Relaxed structures: Cmcm CaPtO3(010) on Fm-3m ZrO2(111)

2 cells of CaPtO3(010) on 4 of ZrO2(111), with [100] along [1-21]; the film is strained by −1.0% and −2.3% in the plane and +1.7% along its normal. The learned potential PET-MAD placed the film on the substrate, for up to three pairs of terminations. DFT then relaxed up to 6 Å on each side of the interface, with the rest of the substrate held and the rest of the film rigid, and the same atoms of each slab alone.

The strained slab of Cmcm CaPtO3(010) alone (20 Ca, 60 O and 20 Pt atoms), relaxed in r2SCAN+rVV10:
100
Lattice="0 6.2226 0 -7.1852 0 0 0 0 40.32" pbc="T T F"
O -6.08 3.012 6.5
O -6.081 6.124 6.501
Pt -6.317 1.459 7.66
Pt -6.317 4.569 7.66
O -4.645 1.454 8.653
O -4.645 4.565 8.653
O -6.902 3.013 8.97
O -6.902 6.124 8.969
Ca -0.914 1.456 10.139
Ca -0.914 4.568 10.139
Ca -4.766 3.01 10.157
Ca -4.766 6.121 10.157
O -3.184 1.46 11.317
O -3.184 4.572 11.317
O -6.111 1.454 11.42
O -6.111 4.565 11.42
O -1.075 3.012 11.776
O -1.075 6.123 11.776
Pt -2.872 3.017 12.628
Pt -2.872 6.128 12.628
Pt -6.469 3.009 12.668
Pt -6.469 6.121 12.668
O -4.673 3.017 13.508
O -4.673 6.128 13.508
O -6.813 1.451 13.926
O -2.538 1.463 13.928
O -6.813 4.562 13.926
O -2.538 4.574 13.928
Ca -1.083 3.012 15.134
Ca -1.083 6.123 15.134
Ca -4.675 1.46 15.166
Ca -4.675 4.571 15.166
O -6.129 3.017 16.374
O -3.219 3.008 16.372
O -6.129 6.128 16.374
O -3.219 6.119 16.372
O -1.081 1.455 16.791
O -1.081 4.566 16.791
Pt -6.47 1.456 17.655
Pt -2.878 1.458 17.655
Pt -6.47 4.567 17.655
Pt -2.878 4.569 17.655
O -4.673 1.461 18.518
O -4.673 4.572 18.518
O -6.813 3.007 18.936
O -2.538 3.019 18.938
O -6.813 6.118 18.936
O -2.538 6.13 18.938
Ca -1.083 1.456 20.144
Ca -1.083 4.567 20.144
Ca -4.675 3.016 20.176
Ca -4.675 6.127 20.176
O -6.129 1.461 21.384
O -3.219 1.452 21.383
O -6.129 4.572 21.384
O -3.219 4.564 21.383
O -1.081 3.011 21.801
O -1.081 6.122 21.801
Pt -6.47 3.012 22.665
Pt -2.878 3.013 22.665
Pt -6.47 6.123 22.665
Pt -2.878 6.125 22.665
O -4.673 3.017 23.528
O -4.673 6.128 23.528
O -6.813 1.451 23.946
O -2.538 1.463 23.948
O -6.813 4.562 23.946
O -2.538 4.574 23.948
Ca -4.675 1.46 25.186
Ca -1.083 3.012 25.154
Ca -4.675 4.571 25.186
Ca -1.083 6.123 25.154
O -6.129 3.017 26.394
O -3.219 3.008 26.393
O -6.129 6.128 26.394
O -3.219 6.119 26.393
O -1.081 1.455 26.811
O -1.081 4.566 26.811
Pt -2.875 1.455 27.65
Pt -2.875 4.566 27.65
Pt -6.467 1.459 27.689
Pt -6.467 4.571 27.689
O -4.668 1.456 28.539
O -4.668 4.568 28.539
O -2.522 3.011 28.907
O -2.522 6.122 28.907
O -6.771 3.015 29.006
O -6.771 6.126 29.006
Ca -1.174 1.454 30.148
Ca -4.523 3.013 30.148
Ca -1.174 4.565 30.148
Ca -4.523 6.124 30.148
O -3.312 1.46 31.379
O -3.312 4.571 31.379
O -0.994 3.008 31.685
O -0.994 6.12 31.685
Pt -2.692 3.017 32.66
Pt -2.692 6.128 32.66
O -2.516 1.458 33.819
O -2.516 4.569 33.819

The interface (20 Ca, 116 O, 20 Pt and 28 Zr atoms), relaxed in r2SCAN+rVV10:
184
Lattice="0 6.2226 0 -7.1852 0 0 0 0 60.48" pbc="T T F"
O -7.182 2.074 7.31
O -3.59 2.074 7.31
O -5.386 5.186 7.31
O -1.793 5.186 7.31
Zr -5.391 3.103 8.105
Zr -1.798 3.103 8.105
Zr -3.594 6.214 8.105
Zr -0.002 6.214 8.105
O -5.387 1.035 8.845
O -1.794 1.035 8.845
O -7.183 4.146 8.845
O -3.591 4.146 8.845
O -5.388 3.109 10.252
O -1.796 3.109 10.252
O -7.184 6.221 10.252
O -3.592 6.221 10.252
Zr -5.393 1.035 10.998
Zr -1.801 1.035 10.998
Zr -3.597 4.146 10.998
Zr -0.004 4.146 10.998
O -7.184 2.072 11.727
O -3.592 2.072 11.727
O -5.388 5.184 11.727
O -1.796 5.184 11.727
O -5.389 1.037 13.197
O -1.796 1.037 13.197
O -3.593 4.148 13.197
O 0 4.148 13.197
Zr -3.593 2.074 13.93
Zr 0 2.074 13.93
Zr -5.389 5.186 13.93
Zr -1.796 5.186 13.93
O -3.593 0 14.663
O 0 0 14.663
O -5.389 3.111 14.663
O -1.796 3.111 14.663
O -3.593 2.074 16.13
O 0 2.074 16.13
O -5.389 5.186 16.13
O -1.796 5.186 16.13
Zr -3.593 0 16.863
Zr 0 0 16.863
Zr -5.389 3.111 16.863
Zr -1.796 3.111 16.863
O -5.389 1.037 17.597
O -1.796 1.037 17.597
O -3.593 4.148 17.597
O 0 4.148 17.597
O -3.593 0 19.063
O 0 0 19.063
O -5.389 3.111 19.063
O -1.796 3.111 19.063
Zr -5.389 1.037 19.797
Zr -1.796 1.037 19.797
Zr -3.593 4.148 19.797
Zr 0 4.148 19.797
O -3.593 2.074 20.53
O 0 2.074 20.53
O -5.389 5.186 20.53
O -1.796 5.186 20.53
O -1.807 1.043 21.979
O -7.175 4.154 21.979
O -5.382 1.033 22.054
O -3.6 4.144 22.053
Zr -7.163 2.066 22.7
Zr -3.562 2.075 22.736
Zr -5.42 5.186 22.736
Zr -1.82 5.176 22.7
O -3.547 0.046 23.506
O -1.664 3.07 23.503
O -5.434 3.158 23.506
O -0.135 6.18 23.503
O -3.542 2.233 24.885
O -5.441 5.347 24.884
O -7.062 1.931 25.013
O -1.922 5.042 25.015
Zr -3.657 0.067 25.628
Zr -1.582 2.955 25.623
Zr -5.325 3.178 25.627
Zr -0.215 6.067 25.622
O -1.827 1.001 26.378
O -7.155 4.111 26.378
O -4.997 1.22 26.721
O -3.99 4.331 26.722
Ca -4.384 2.638 28.715
Ca -4.618 5.749 28.713
O -6.577 2.651 29.652
O -2.352 2.651 29.668
O -6.651 5.762 29.667
O -2.427 5.763 29.653
O -4.496 1.087 30.149
O -4.508 4.199 30.149
Pt -6.333 1.099 30.923
Pt -2.663 1.089 30.925
Pt -6.341 4.2 30.925
Pt -2.67 4.211 30.923
O -0.905 1.097 31.776
O -0.913 4.208 31.775
O -5.972 2.65 32.207
O -3.02 2.651 32.211
O -5.983 5.761 32.21
O -3.032 5.762 32.208
Ca -4.502 1.095 33.383
Ca -0.911 2.652 33.444
Ca -4.502 4.206 33.383
Ca -0.908 5.763 33.444
O -6.64 1.092 34.634
O -2.364 1.1 34.635
O -6.64 4.203 34.634
O -2.364 4.212 34.635
O -4.502 2.65 35.052
O -4.502 5.761 35.052
Pt -6.298 2.653 35.917
Pt -2.706 2.651 35.916
Pt -6.298 5.764 35.917
Pt -2.706 5.763 35.916
O -0.909 2.656 36.779
O -0.909 5.768 36.779
O -5.959 1.103 37.199
O -3.048 1.091 37.197
O -5.959 4.214 37.199
O -3.048 4.202 37.197
Ca -0.91 1.1 38.438
Ca -4.504 2.651 38.405
Ca -0.91 4.211 38.438
Ca -4.504 5.763 38.405
O -6.64 2.647 39.644
O -2.364 2.656 39.645
O -6.64 5.759 39.644
O -2.364 5.767 39.645
O -4.502 1.095 40.063
O -4.502 4.206 40.063
Pt -6.298 1.097 40.927
Pt -2.706 1.096 40.927
Pt -6.298 4.208 40.927
Pt -2.706 4.207 40.927
O -0.909 1.101 41.789
O -0.909 4.212 41.789
O -3.048 2.646 42.208
O -5.959 2.658 42.21
O -5.959 5.77 42.21
O -3.048 5.758 42.208
Ca -4.504 1.096 43.416
Ca -0.91 2.655 43.448
Ca -4.504 4.207 43.416
Ca -0.91 5.767 43.448
O -6.64 1.092 44.654
O -2.364 1.1 44.656
O -6.64 4.203 44.654
O -2.364 4.212 44.656
O -4.502 2.65 45.073
O -4.502 5.761 45.073
Pt -6.298 2.653 45.937
Pt -2.706 2.651 45.937
Pt -6.298 5.764 45.937
Pt -2.706 5.763 45.937
O -0.909 2.656 46.8
O -0.909 5.768 46.8
O -5.959 1.103 47.22
O -3.048 1.091 47.218
O -5.959 4.214 47.22
O -3.048 4.202 47.218
Ca -4.504 2.651 48.424
Ca -4.504 5.763 48.424
Ca -0.91 1.1 48.474
Ca -0.91 4.211 48.474
O -6.607 2.653 49.656
O -2.399 2.653 49.655
O -6.607 5.765 49.656
O -2.399 5.764 49.655
O -4.502 1.096 50.099
O -4.502 4.207 50.099
Pt -6.256 1.098 50.953
Pt -2.747 1.097 50.952
Pt -6.256 4.209 50.953
Pt -2.747 4.208 50.952
O -0.909 1.096 51.738
O -0.909 4.207 51.738
O -6.006 2.654 52.234
O -3.003 2.653 52.233
O -6.006 5.766 52.234
O -3.003 5.764 52.233
Ca -0.91 2.652 53.134
Ca -0.91 5.763 53.134

The strained slab of Cmcm CaPtO3(010) alone (20 Ca, 60 O and 20 Pt atoms), relaxed in r2SCAN+rVV10:
100
Lattice="0 6.2226 0 -7.1852 0 0 0 0 38.4" pbc="T T F"
Ca -4.503 2.653 7.024
Ca -4.503 5.764 7.024
O -6.605 2.652 7.903
O -2.402 2.653 7.903
O -6.605 5.764 7.903
O -2.402 5.764 7.903
O -4.504 1.097 8.404
O -4.504 4.209 8.404
Pt -6.343 1.097 9.186
Pt -2.665 1.097 9.186
Pt -6.343 4.208 9.186
Pt -2.665 4.209 9.186
O -0.911 1.098 10.048
O -0.911 4.209 10.048
O -5.99 2.652 10.477
O -3.019 2.653 10.477
O -5.99 5.764 10.476
O -3.019 5.764 10.477
Ca -4.504 1.097 11.662
Ca -0.912 2.653 11.724
Ca -4.504 4.208 11.662
Ca -0.912 5.765 11.724
O -6.642 1.094 12.908
O -2.366 1.102 12.91
O -6.642 4.205 12.908
O -2.366 4.214 12.91
O -4.504 2.652 13.327
O -4.504 5.763 13.327
Pt -6.3 2.655 14.191
Pt -2.708 2.653 14.191
Pt -6.3 5.766 14.191
Pt -2.708 5.765 14.191
O -0.911 2.658 15.053
O -0.911 5.77 15.053
O -5.961 1.105 15.474
O -3.05 1.093 15.472
O -5.961 4.216 15.474
O -3.05 4.204 15.472
Ca -0.912 1.102 16.712
Ca -4.506 2.653 16.68
Ca -0.912 4.213 16.712
Ca -4.506 5.765 16.68
O -6.642 2.65 17.918
O -2.366 2.658 17.92
O -6.642 5.761 17.918
O -2.366 5.769 17.92
O -4.504 1.097 18.337
O -4.504 4.208 18.337
Pt -6.3 1.099 19.201
Pt -2.708 1.098 19.201
Pt -6.3 4.21 19.201
Pt -2.708 4.209 19.201
O -0.911 1.103 20.064
O -0.911 4.214 20.064
O -3.05 2.648 20.482
O -5.961 2.66 20.484
O -5.961 5.772 20.484
O -3.05 5.76 20.482
Ca -4.506 1.098 21.69
Ca -0.912 2.657 21.722
Ca -4.506 4.209 21.69
Ca -0.912 5.769 21.722
O -6.642 1.094 22.928
O -2.366 1.102 22.93
O -6.642 4.205 22.928
O -2.366 4.214 22.93
O -4.504 2.652 23.347
O -4.504 5.763 23.347
Pt -6.3 2.655 24.211
Pt -2.708 2.653 24.211
Pt -6.3 5.766 24.211
Pt -2.708 5.765 24.211
O -0.911 2.658 25.074
O -0.911 5.77 25.074
O -5.961 1.105 25.494
O -3.05 1.093 25.492
O -5.961 4.216 25.494
O -3.05 4.204 25.492
Ca -0.913 1.102 26.748
Ca -4.506 2.654 26.698
Ca -0.913 4.213 26.748
Ca -4.506 5.765 26.698
O -6.609 2.655 27.93
O -2.401 2.655 27.93
O -6.609 5.767 27.93
O -2.401 5.766 27.93
O -4.504 1.097 28.373
O -4.504 4.209 28.373
Pt -6.258 1.1 29.227
Pt -2.749 1.099 29.227
Pt -6.258 4.211 29.227
Pt -2.749 4.21 29.227
O -0.912 1.098 30.012
O -0.912 4.209 30.012
O -6.008 2.656 30.509
O -3.006 2.655 30.507
O -6.008 5.768 30.509
O -3.006 5.766 30.507
Ca -0.913 2.654 31.408
Ca -0.913 5.765 31.408

The interface (20 Ca, 116 O, 20 Pt and 28 Zr atoms), relaxed in r2SCAN+rVV10:
184
Lattice="0 6.2226 0 -7.1852 0 0 0 0 60.48" pbc="T T F"
O -7.182 2.074 7.495
O -3.59 2.074 7.495
O -5.386 5.186 7.495
O -1.793 5.186 7.495
Zr -5.391 3.103 8.289
Zr -1.798 3.103 8.289
Zr -3.594 6.214 8.289
Zr -0.002 6.214 8.289
O -5.387 1.035 9.029
O -1.794 1.035 9.029
O -7.183 4.146 9.029
O -3.591 4.146 9.029
O -5.388 3.109 10.436
O -1.796 3.109 10.436
O -7.184 6.221 10.436
O -3.592 6.221 10.436
Zr -5.393 1.035 11.182
Zr -1.801 1.035 11.182
Zr -3.597 4.146 11.182
Zr -0.004 4.146 11.182
O -7.184 2.072 11.911
O -3.592 2.072 11.911
O -5.388 5.184 11.911
O -1.796 5.184 11.911
O -5.389 1.037 13.381
O -1.796 1.037 13.381
O -3.593 4.148 13.381
O 0 4.148 13.381
Zr -3.593 2.074 14.114
Zr 0 2.074 14.114
Zr -5.389 5.186 14.114
Zr -1.796 5.186 14.114
O -3.593 0 14.847
O 0 0 14.847
O -5.389 3.111 14.847
O -1.796 3.111 14.847
O -3.593 2.074 16.314
O 0 2.074 16.314
O -5.389 5.186 16.314
O -1.796 5.186 16.314
Zr -3.593 0 17.047
Zr 0 0 17.047
Zr -5.389 3.111 17.047
Zr -1.796 3.111 17.047
O -5.389 1.037 17.781
O -1.796 1.037 17.781
O -3.593 4.148 17.781
O 0 4.148 17.781
O -3.593 0 19.248
O 0 0 19.248
O -5.389 3.111 19.248
O -1.796 3.111 19.248
Zr -5.389 1.037 19.981
Zr -1.796 1.037 19.981
Zr -3.593 4.148 19.981
Zr 0 4.148 19.981
O -3.593 2.074 20.714
O 0 2.074 20.714
O -5.389 5.186 20.714
O -1.796 5.186 20.714
O -1.8 1.01 22.142
O -5.398 0.983 22.201
O -3.592 4.217 22.246
O -0.005 4.2 22.236
Zr -3.566 2.073 22.939
Zr -0.015 2.066 22.897
Zr -5.398 5.199 22.863
Zr -1.818 5.215 22.947
O -5.379 3.063 23.591
O -1.776 3.03 23.668
O -3.52 0.122 23.777
O -0.121 0.072 23.759
O -5.41 5.211 24.939
O -7.14 2.174 25.164
O -3.589 2.262 25.242
O -1.879 5.018 25.19
Zr -5.36 3.279 25.691
Zr -1.678 3.032 25.847
Zr -3.618 6.218 25.927
Zr -0.056 6.199 25.865
O -1.78 0.983 26.53
O -5.442 0.904 26.705
O -7.046 4.262 26.709
O -3.998 4.412 26.839
Ca -5.53 4.665 28.799
Ca -5.543 1.53 28.935
O -6.994 3.094 29.643
O -6.998 6.201 29.632
O -4.092 6.206 29.65
O -4.104 3.091 29.661
O -1.958 1.545 30.018
O -1.956 4.642 30.01
Pt -3.672 1.54 30.923
Pt -0.24 1.539 30.911
Pt -3.678 4.649 30.909
Pt -0.23 4.648 30.9
O -5.55 1.536 31.744
O -5.548 4.653 31.741
O -3.366 3.097 32.189
O -0.547 3.096 32.178
O -3.361 6.202 32.188
O -0.551 6.202 32.178
Ca -1.955 1.537 33.416
Ca -5.55 3.096 33.383
Ca -1.955 4.651 33.411
Ca -5.55 6.205 33.384
O -7.004 1.544 34.63
O -4.094 1.535 34.628
O -4.094 4.646 34.628
O -7.004 4.655 34.63
O -1.956 3.093 35.047
O -1.956 6.205 35.047
Pt -3.753 3.096 35.911
Pt -0.16 3.095 35.911
Pt -3.753 6.207 35.911
Pt -0.16 6.206 35.911
O -5.548 3.099 36.774
O -5.548 6.211 36.774
O -3.413 1.546 37.194
O -0.502 1.534 37.192
O -0.502 4.645 37.192
O -3.413 4.657 37.194
Ca -5.55 1.543 38.432
Ca -1.958 3.095 38.4
Ca -5.55 4.654 38.432
Ca -1.958 6.206 38.4
O -7.004 3.099 39.64
O -4.094 3.091 39.639
O -7.004 6.21 39.64
O -4.094 6.202 39.639
O -1.956 1.538 40.057
O -1.956 4.649 40.057
Pt -3.753 1.54 40.921
Pt -0.16 1.539 40.921
Pt -3.753 4.652 40.921
Pt -0.16 4.65 40.921
O -5.548 1.544 41.784
O -5.548 4.655 41.784
O -3.413 3.102 42.204
O -0.502 3.09 42.202
O -3.413 6.213 42.204
O -0.502 6.201 42.202
Ca -1.958 1.539 43.41
Ca -5.55 3.099 43.443
Ca -1.958 4.65 43.41
Ca -5.55 6.21 43.443
O -4.094 1.535 44.649
O -4.094 4.646 44.649
O -7.004 1.544 44.65
O -7.004 4.655 44.65
O -1.956 3.093 45.067
O -1.956 6.205 45.067
Pt -3.753 3.096 45.932
Pt -0.16 3.095 45.932
Pt -3.753 6.207 45.932
Pt -0.16 6.206 45.932
O -5.548 3.099 46.794
O -5.548 6.211 46.794
O -3.413 1.546 47.214
O -0.502 1.534 47.213
O -0.502 4.645 47.213
O -3.413 4.657 47.214
Ca -5.55 1.543 48.41
Ca -5.55 4.655 48.41
Ca -1.958 3.095 48.456
Ca -1.958 6.206 48.456
O -6.962 3.097 49.674
O -4.137 3.098 49.674
O -6.962 6.209 49.674
O -4.137 6.209 49.674
O -1.958 1.538 50.118
O -1.958 4.649 50.118
Pt -3.83 1.542 50.934
Pt -0.084 1.542 50.934
Pt -3.83 4.653 50.934
Pt -0.084 4.653 50.934
O -5.549 1.541 51.807
O -5.549 4.653 51.807
O -3.399 3.097 52.217
O -0.515 3.098 52.213
O -3.399 6.209 52.217
O -0.515 6.209 52.213
Ca -1.956 1.543 52.918
Ca -1.956 4.654 52.918

The strained slab of Cmcm CaPtO3(010) alone (20 Ca, 60 O and 20 Pt atoms), relaxed in r2SCAN+rVV10:
100
Lattice="0 6.2226 0 -7.1852 0 0 0 0 38.4" pbc="T T F"
Ca -5.587 1.564 7.239
Ca -5.587 4.676 7.239
O -7.032 0.009 7.91
O -4.142 0.008 7.91
O -7.032 3.12 7.91
O -4.142 3.12 7.91
O -1.994 1.563 8.281
O -1.994 4.675 8.281
Pt -3.7 1.564 9.192
Pt -0.288 1.564 9.193
Pt -3.7 4.675 9.192
Pt -0.288 4.676 9.193
O -5.587 1.565 10.024
O -5.587 4.676 10.024
O -3.395 0.008 10.457
O -0.593 0.009 10.457
O -3.395 3.119 10.457
O -0.593 3.12 10.457
Ca -5.587 0.009 11.659
Ca -1.994 1.564 11.703
Ca -5.587 3.12 11.659
Ca -1.994 4.675 11.703
O -7.042 1.569 12.909
O -4.132 1.56 12.907
O -7.042 4.68 12.909
O -4.132 4.672 12.907
O -1.994 0.007 13.326
O -1.994 3.119 13.326
Pt -3.79 0.01 14.19
Pt -0.198 0.009 14.19
Pt -3.79 3.121 14.19
Pt -0.198 3.12 14.19
O -5.586 0.013 15.053
O -5.586 3.125 15.053
O -3.451 1.571 15.473
O -0.54 1.559 15.471
O -3.451 4.683 15.473
O -0.54 4.67 15.471
Ca -1.996 0.009 16.679
Ca -5.587 1.568 16.711
Ca -1.996 3.12 16.679
Ca -5.587 4.679 16.711
O -7.042 0.013 17.919
O -4.132 0.005 17.918
O -7.042 3.124 17.919
O -4.132 3.116 17.918
O -1.994 1.563 18.336
O -1.994 4.674 18.336
Pt -3.79 1.566 19.2
Pt -0.198 1.564 19.2
Pt -3.79 4.677 19.2
Pt -0.198 4.676 19.2
O -5.586 1.569 20.063
O -5.586 4.681 20.063
O -3.451 0.016 20.483
O -0.54 0.004 20.481
O -3.451 3.127 20.483
O -0.54 3.115 20.481
Ca -5.587 0.013 21.721
Ca -1.996 1.564 21.689
Ca -5.587 3.124 21.721
Ca -1.996 4.676 21.689
O -7.042 1.569 22.929
O -4.132 1.56 22.928
O -7.042 4.68 22.929
O -4.132 4.672 22.928
O -1.994 0.007 23.346
O -1.994 3.119 23.346
Pt -3.79 0.01 24.21
Pt -0.198 0.009 24.21
Pt -3.79 3.121 24.21
Pt -0.198 3.12 24.21
O -5.586 0.013 25.073
O -5.586 3.125 25.073
O -3.451 1.571 25.493
O -0.54 1.559 25.491
O -3.451 4.683 25.493
O -0.54 4.67 25.491
Ca -1.996 0.009 26.735
Ca -5.588 1.569 26.689
Ca -1.996 3.12 26.735
Ca -5.588 4.68 26.689
O -7 0.011 27.953
O -4.175 0.012 27.953
O -7 3.123 27.953
O -4.175 3.123 27.953
O -1.995 1.563 28.398
O -1.995 4.674 28.398
Pt -3.868 1.567 29.213
Pt -0.122 1.567 29.213
Pt -3.868 4.678 29.213
Pt -0.122 4.678 29.213
O -5.587 1.567 30.086
O -5.587 4.678 30.086
O -3.437 0.011 30.496
O -0.553 0.012 30.492
O -3.437 3.123 30.496
O -0.553 3.123 30.492
Ca -1.994 1.568 31.197
Ca -1.994 4.68 31.197
